Relaxed structures from a DFT study of the aqueous cleavage of the Si-C bond of Si(OH)3-C(SiH3)3 (a cluster model of SiC or SiCO) by OH⁻; 3 further explicit waters

They can include metastable forms and fragments. Learned potentials proposed many of the starting structures.

The reactants' complex (1 C, 19 H, 7 O and 4 Si atoms, charge -1, singlet), relaxed in B3LYP-D4 in a continuum of water:
31
pbc="F F F"
O -1.184 0.934 -0.269
Si -0.686 -0.579 -0.317
O -0.77 -1.27 -1.823
O -1.594 -1.624 0.594
C 1.118 -0.711 0.27
Si 1.191 -0.861 2.138
Si 2.046 0.838 -0.238
Si 1.95 -2.21 -0.49
O -2.128 1.977 1.906
O -2.864 -0.498 2.755
O -1.076 2.435 -2.384
O -0.04 0.412 -3.875
H -1.723 1.598 1.053
H -0.465 -0.714 -2.581
H -2.052 -1.253 1.388
H 0.229 0.056 2.797
H 0.899 -2.249 2.58
H 2.551 -0.512 2.634
H 3.515 0.608 -0.143
H 1.721 1.983 0.651
H 1.754 1.222 -1.641
H 3.209 -2.528 0.241
H 2.317 -1.964 -1.909
H 1.086 -3.414 -0.421
H -1.38 2.33 2.41
H -2.61 0.443 2.56
H -2.396 -0.719 3.575
H -1.151 1.867 -1.544
H -1.987 2.652 -2.631
H -0.399 1.218 -3.418
H 0.921 0.531 -3.866

The products' complex (1 C, 19 H, 7 O and 4 Si atoms, charge -1, singlet), relaxed in B3LYP-D4 in a continuum of water:
31
pbc="F F F"
O -0.086 1.288 -2.914
Si -1.342 0.831 -1.921
O -2.679 1.044 -2.89
O -1.292 -0.665 -1.411
C 1.242 0.008 0.9
Si 2.313 -0.975 -0.282
Si 1.716 1.82 0.977
Si 1.09 -0.783 2.591
O -1.359 1.958 -0.712
O -2.269 -1.437 0.856
O -0.317 -2.659 -2.807
O -2.328 1.131 1.718
H 0.795 1.317 -2.512
H -2.835 1.938 -3.227
H -1.868 -1.166 -0.039
H 3.722 -1.006 0.192
H 2.294 -0.362 -1.635
H 1.832 -2.377 -0.392
H 0.711 2.603 1.739
H 3.028 1.97 1.663
H 1.848 2.395 -0.385
H 0.239 0.045 3.486
H 0.476 -2.132 2.482
H 2.425 -0.929 3.227
H -1.709 1.683 0.17
H -1.638 -2.055 1.251
H 0.228 -0.027 0.459
H -0.673 -1.883 -2.272
H 0.405 -3.017 -2.271
H -1.679 1.29 2.419
H -2.29 0.154 1.542

An intermediate (1 C, 19 H, 7 O and 4 Si atoms, charge -1, singlet), relaxed in B3LYP-D4 in a continuum of water:
31
pbc="F F F"
O -1.919 0.403 1.07
Si -0.412 0.384 0.29
O 0.276 -0.345 1.774
O 0.86 1.529 0.341
C -0.048 -1.153 -0.809
Si -1.207 -1.231 -2.283
Si -0.197 -2.718 0.22
Si 1.708 -1.041 -1.449
O -1.15 1.349 -1.018
O 0.168 2.605 -2.998
O 1.355 2.801 2.775
O -0.139 0.812 4.166
H -1.92 -0.071 1.914
H 1.242 -0.403 1.766
H 0.849 2.223 3.385
H -2.624 -1.015 -1.896
H -1.15 -2.588 -2.9
H -0.849 -0.284 -3.367
H -0.365 -3.898 -0.679
H -1.386 -2.703 1.107
H 1.015 -3.002 1.03
H 2.691 -0.962 -0.339
H 2.052 -2.248 -2.254
H 1.902 0.139 -2.332
H -2.116 1.365 -1.009
H -0.351 2.128 -2.297
H 0.837 1.961 -3.273
H 1.214 2.374 1.899
H 0.789 2.202 -0.352
H -0.045 0.343 3.291
H -1.078 1.043 4.226
